Relaxed structures: LaY2F3At6

In LaY2F3At6, every Y atom was replaced by Sc or Lu. Each began in the structure of LaY2F3At6, and the atoms and the lattice relaxed within its symmetry.

LaY2F3At6 (Cm), relaxed in BEEF-vdW (VASP):
{"group": "Cm", "cell": {"a": 7.371, "b": 12.77, "c": 8.955, "beta": 105.93}, "sites": [["At", "2a", 0.2381, 0, 0.7319], ["At", "2a", 0.4169, 0, 0.2674], ["At", "4b", 0.2469, 0.3305, 0.7319], ["At", "4b", 0.4252, 0.3305, 0.2671], ["F", "2a", 0.0133, 0, 0.9997], ["F", "4b", 0.4932, 0.1733, 0.9996], ["La", "2a", 0.1664, 0.5, 0.9995], ["Y", "4b", 0.1666, 0.1666, 0.9996]]}

LaSc2F3At6 (Cm), relaxed in rVV10 (our DFT code):
{"group": "Cm", "cell": {"a": 7.118, "b": 12.34, "c": 8.363, "beta": 106.45}, "sites": [["At", "2a", 0.2254, 0, 0.7159], ["At", "2a", 0.4156, 0, 0.2843], ["At", "4b", 0.2461, 0.3272, 0.7165], ["At", "4b", 0.4336, 0.327, 0.2821], ["F", "2a", 0.0205, 0, 0.0001], ["F", "4b", 0.4892, 0.1765, 0.9992], ["La", "2a", 0.1661, 0.5, 0.9996], ["Sc", "4b", 0.1665, 0.1665, 0.9997]]}

LaSc2F3At6 (Cm), relaxed in BEEF-vdW (VASP):
{"group": "Cm", "cell": {"a": 7.188, "b": 12.48, "c": 8.868, "beta": 105.67}, "sites": [["At", "2a", 0.1022, 0, 0.2657], ["At", "2a", 0.4247, 0.5, 0.7347], ["At", "4b", 0.0811, 0.3267, 0.2646], ["At", "4b", 0.4053, 0.1734, 0.7365], ["F", "2a", 0.3162, 0, 0.0002], ["F", "4b", 0.3431, 0.3256, 0.0005], ["La", "2a", 0.1671, 0.5, 0.0004], ["Sc", "4b", 0.1663, 0.1664, 0.0004]]}

LaSc2F3At6 (Cm), relaxed in HSE06+D3(BJ) (our DFT code):
{"group": "Cm", "cell": {"a": 6.965, "b": 12.085, "c": 8.116, "beta": 106.62}, "sites": [["At", "2a", 0.1087, 0, 0.2861], ["At", "2a", 0.4163, 0.5, 0.7137], ["At", "4b", 0.0882, 0.3271, 0.2855], ["At", "4b", 0.3993, 0.173, 0.716], ["F", "2a", 0.3122, 0, 0.0001], ["F", "4b", 0.3444, 0.3233, 0.0007], ["La", "2a", 0.1672, 0.5, 0.0004], ["Sc", "4b", 0.1667, 0.1664, 0.0002]]}

LaLu2F3At6 (Cm), relaxed in rVV10 (our DFT code):
{"group": "Cm", "cell": {"a": 7.259, "b": 12.574, "c": 8.408, "beta": 106.72}, "sites": [["At", "2a", 0.1033, 0, 0.286], ["At", "2a", 0.4124, 0.5, 0.7145], ["At", "4b", 0.0912, 0.3296, 0.286], ["At", "4b", 0.4013, 0.1705, 0.7153], ["F", "2a", 0.3163, 0, 0], ["F", "4b", 0.3421, 0.3249, 0.0006], ["La", "2a", 0.1669, 0.5, 0.0003], ["Lu", "4b", 0.1668, 0.1666, 0.0003]]}

LaLu2F3At6 (Cm), relaxed in BEEF-vdW (VASP):
{"group": "Cm", "cell": {"a": 7.335, "b": 12.698, "c": 8.927, "beta": 105.9}, "sites": [["At", "2a", 0.2373, 0, 0.7328], ["At", "2a", 0.4157, 0, 0.2665], ["At", "4b", 0.2479, 0.33, 0.733], ["At", "4b", 0.4254, 0.33, 0.2659], ["F", "2a", 0.0159, 0, 0.9997], ["F", "4b", 0.4916, 0.1748, 0.9996], ["La", "2a", 0.1663, 0.5, 0.9995], ["Lu", "4b", 0.1666, 0.1666, 0.9996]]}

LaLu2F3At6 (Cm), relaxed in HSE06+D3(BJ) (our DFT code):
{"group": "Cm", "cell": {"a": 7.116, "b": 12.335, "c": 8.185, "beta": 106.84}, "sites": [["At", "2a", 0.1047, 0, 0.2888], ["At", "2a", 0.411, 0.5, 0.7118], ["At", "4b", 0.0919, 0.3299, 0.2879], ["At", "4b", 0.4011, 0.17, 0.7135], ["F", "2a", 0.3172, 0, 0], ["F", "4b", 0.3413, 0.3251, 0.0005], ["La", "2a", 0.1672, 0.5, 0.0003], ["Lu", "4b", 0.1665, 0.1665, 0.0002]]}

LaSc2F3At6 (Cm), held on the lattice of LaY2F3At6, relaxed in r2SCAN+D3(BJ) (our DFT code):
{"group": "Cm", "cell": {"a": 7.254, "b": 12.564, "c": 8.478, "beta": 106.57}, "sites": [["At", "2a", 0.1079, 0, 0.271], ["At", "2a", 0.4266, 0.5, 0.7291], ["At", "4b", 0.0805, 0.325, 0.269], ["At", "4b", 0.4021, 0.1752, 0.732], ["F", "2a", 0.3194, 0, 0.0005], ["F", "4b", 0.3418, 0.3279, 0.0007], ["La", "2a", 0.1675, 0.5, 0.0004], ["Sc", "4b", 0.1657, 0.1658, 0.0004]]}

LaSc2F3At6 (Cm), held on the lattice of LaY2F3At6, relaxed in rVV10 (our DFT code):
{"group": "Cm", "cell": {"a": 7.311, "b": 12.663, "c": 8.436, "beta": 106.79}, "sites": [["At", "2a", 0.2239, 0, 0.7232], ["At", "2a", 0.4093, 0, 0.2767], ["At", "4b", 0.2503, 0.3252, 0.7239], ["At", "4b", 0.4331, 0.325, 0.2747], ["F", "2a", 0.014, 0, 0], ["F", "4b", 0.4924, 0.1732, 0.9994], ["La", "2a", 0.1661, 0.5, 0.9995], ["Sc", "4b", 0.1666, 0.1664, 0.9997]]}

LaSc2F3At6 (Cm), held on the lattice of LaY2F3At6, relaxed in BEEF-vdW (VASP) (doubtful: this method may have relaxed the cell to another structure than the given one):
{"group": "Cm", "cell": {"a": 7.37, "b": 12.768, "c": 8.956, "beta": 105.92}, "sites": [["At", "2a", 0.2152, 0, 0.7119], ["At", "2a", 0.4116, 0, 0.2877], ["At", "4b", 0.2626, 0.3216, 0.755], ["At", "4b", 0.425, 0.3214, 0.2437], ["F", "2a", 0.0331, 0, 0.0008], ["F", "4b", 0.4621, 0.142, 0.9991], ["La", "2a", 0.169, 0.5, 0.9996], ["Sc", "4b", 0.185, 0.1448, 0.9996]]}

LaSc2F3At6 (Cm), held on the lattice of LaY2F3At6, relaxed in HSE06+D3(BJ) (our DFT code):
{"group": "Cm", "cell": {"a": 7.165, "b": 12.405, "c": 8.206, "beta": 106.93}, "sites": [["At", "2a", 0.2227, 0, 0.7201], ["At", "2a", 0.4106, 0, 0.28], ["At", "4b", 0.25, 0.3255, 0.723], ["At", "4b", 0.4334, 0.3252, 0.2757], ["F", "2a", 0.0161, 0, 0], ["F", "4b", 0.4898, 0.1724, 0.9993], ["La", "2a", 0.1657, 0.5, 0.9995], ["Sc", "4b", 0.1685, 0.1654, 0.9997]]}
